Relaxed crystal structures

Sn(OH)Br (C2/m), relaxed in r2SCAN+rVV10:
{"group": "C2/m", "cell": {"a": 11.318, "b": 3.935, "c": 7.687, "beta": 120.89}, "sites": [["Sn", "4i", 0.1555, 0, 0.259], ["O", "4i", 0.2089, 0, 0.5778], ["H", "4i", 0.1323, 0, 0.6012], ["Br", "4i", 0.4395, 0, 0.216]]}

SnO(OH)2 (Cm), relaxed in r2SCAN+rVV10:
{"group": "Cm", "cell": {"a": 5.498, "b": 9.674, "c": 5.196, "beta": 114.19}, "sites": [["Sn", "4b", 0, 0.3265, 0], ["O", "2a", 0.4663, 0, 0.2185], ["O", "4b", 0.9053, 0.1852, 0.2436], ["O", "2a", 0.5686, 0, 0.7774], ["O", "4b", 0.106, 0.1884, 0.7718], ["H", "2a", 0.4651, 0, 0.4066], ["H", "4b", 0.9872, 0.1855, 0.4625], ["H", "2a", 0.7568, 0, 0.8111]]}

SnO·2H2O (Cmc21), relaxed in r2SCAN+rVV10:
{"group": "Cmc2_1", "cell": {"a": 3.645, "b": 24.224, "c": 3.957}, "sites": [["Sn", "4a", 0, 0.2023, 0], ["O", "4a", 0, 0.2468, 0.5009], ["O", "4a", 0, 0.0457, 0.985], ["O", "4a", 0, 0.5805, 0.4824], ["H", "8b", 0.2065, 0.051, 0.8329], ["H", "8b", 0.2083, 0.5751, 0.3319]]}

MgSnO2(OH)2 (P1), relaxed in r2SCAN+rVV10:
{"group": "P1", "cell": {"a": 5.112, "b": 5.122, "c": 6.442, "alpha": 81.35, "beta": 81.35, "gamma": 103.82}, "sites": [["Sn", "1a", 0.036, 0.036, 0.855], ["Mg", "1a", 0.5371, 0.5369, 0.8517], ["Sn", "1a", 0.9628, 0.4633, 0.1474], ["Mg", "1a", 0.4623, 0.9615, 0.1522], ["O", "1a", 0.2242, 0.2276, 0.0837], ["O", "1a", 0.7333, 0.7311, 0.0825], ["O", "1a", 0.7739, 0.2714, 0.9199], ["O", "1a", 0.2652, 0.7687, 0.9199], ["O", "1a", 0.3421, 0.3325, 0.6401], ["O", "1a", 0.8447, 0.8403, 0.6392], ["O", "1a", 0.6651, 0.161, 0.3632], ["O", "1a", 0.1604, 0.6501, 0.3643], ["H", "1a", 0.2693, 0.448, 0.5369], ["H", "1a", 0.7815, 0.9642, 0.5353], ["H", "1a", 0.5478, 0.2308, 0.4675], ["H", "1a", 0.0378, 0.7164, 0.4669]]}

MgSnO2(OH)2 (P21), relaxed in r2SCAN+rVV10:
{"group": "P2_1", "cell": {"a": 5.086, "b": 4.461, "c": 6.252, "beta": 89.97}, "sites": [["Sn", "2a", 0.7678, 0, 0.8657], ["Mg", "2a", 0.7649, 0.9973, 0.3802], ["O", "2a", 0.3939, 0.7776, 0.8821], ["O", "2a", 0.3937, 0.774, 0.3689], ["O", "2a", 0.1104, 0.2459, 0.88], ["O", "2a", 0.105, 0.2428, 0.3713], ["H", "2a", 0.2772, 0.966, 0.878], ["H", "2a", 0.2766, 0.9632, 0.3729]]}

NiSnO2(OH)2 (P21), relaxed in r2SCAN+rVV10:
{"group": "P2_1", "cell": {"a": 5.078, "b": 4.428, "c": 6.18, "beta": 89.83}, "sites": [["Sn", "2a", 0.7674, 0, 0.8619], ["Ni", "2a", 0.7601, 1.0011, 0.3768], ["O", "2a", 0.3933, 0.7769, 0.8821], ["O", "2a", 0.3934, 0.773, 0.3757], ["O", "2a", 0.111, 0.2459, 0.8795], ["O", "2a", 0.1051, 0.238, 0.3788], ["H", "2a", 0.2763, 0.9673, 0.8753], ["H", "2a", 0.2741, 0.9642, 0.383]]}

NiSnO2(OH)2 (Pc), relaxed in r2SCAN+rVV10:
{"group": "Pc", "cell": {"a": 4.888, "b": 6.238, "c": 5.422, "beta": 110.97}, "sites": [["Sn", "2a", 0, 0.1386, 0], ["Ni", "2a", 0.0109, 0.6204, 0.0032], ["O", "2a", 0.2439, 0.1179, 0.4132], ["O", "2a", 0.243, 0.6252, 0.4109], ["O", "2a", 0.7926, 0.1188, 0.5976], ["O", "2a", 0.7917, 0.6226, 0.6032], ["H", "2a", 0.4712, 0.1202, 0.4885], ["H", "2a", 0.4718, 0.6239, 0.4923]]}

MnSnO2(OH)2 (Pc), relaxed in r2SCAN+rVV10:
{"group": "Pc", "cell": {"a": 4.986, "b": 6.537, "c": 5.528, "beta": 111.72}, "sites": [["Sn", "2a", 0, 0.1281, 0], ["Mn", "2a", 0.9756, 0.613, 0.9933], ["O", "2a", 0.242, 0.1087, 0.408], ["O", "2a", 0.2344, 0.6411, 0.4169], ["O", "2a", 0.7905, 0.1099, 0.6018], ["O", "2a", 0.7847, 0.6438, 0.5892], ["H", "2a", 0.4636, 0.107, 0.4855], ["H", "2a", 0.4548, 0.6465, 0.4858]]}

NiSnO2(OH)2 (P21/c), relaxed in r2SCAN+rVV10:
{"group": "P2_1/c", "cell": {"a": 6.192, "b": 4.426, "c": 5.9, "beta": 121.09}, "sites": [["Sn", "2a", 0, 0, 0], ["Ni", "2b", 0.5, 0, 0], ["O", "4e", 0.1761, 0.2397, 0.3523], ["O", "4e", 0.6731, 0.2366, 0.3529], ["H", "4e", 0.2743, -0.0468, 0.5346]]}

MgSnO2(OH)2 (P21/c), relaxed in r2SCAN+rVV10:
{"group": "P2_1/c", "cell": {"a": 6.244, "b": 4.459, "c": 5.889, "beta": 120.92}, "sites": [["Sn", "2a", 0, 0, 0], ["Mg", "2b", 0.5, 0, 0], ["O", "4e", 0.1744, 0.2385, 0.3514], ["O", "4e", 0.6768, 0.2385, 0.3544], ["H", "4e", 0.2677, 0.9493, 0.5329]]}

NiSnO2(OH)2 (P21), relaxed in LDA:
{"group": "P2_1", "cell": {"a": 5.024, "b": 4.342, "c": 6.099, "beta": 89.91}, "sites": [["Sn", "2a", 0.7584, 0, 0.8587], ["Ni", "2a", 0.754, 0.0012, 0.3748], ["O", "2a", 0.387, 0.7733, 0.8782], ["O", "2a", 0.3935, 0.7751, 0.3839], ["O", "2a", 0.1156, 0.2377, 0.8771], ["O", "2a", 0.1054, 0.2298, 0.3854], ["H", "2a", 0.2623, 0.9851, 0.873], ["H", "2a", 0.2611, 0.9838, 0.3906]]}
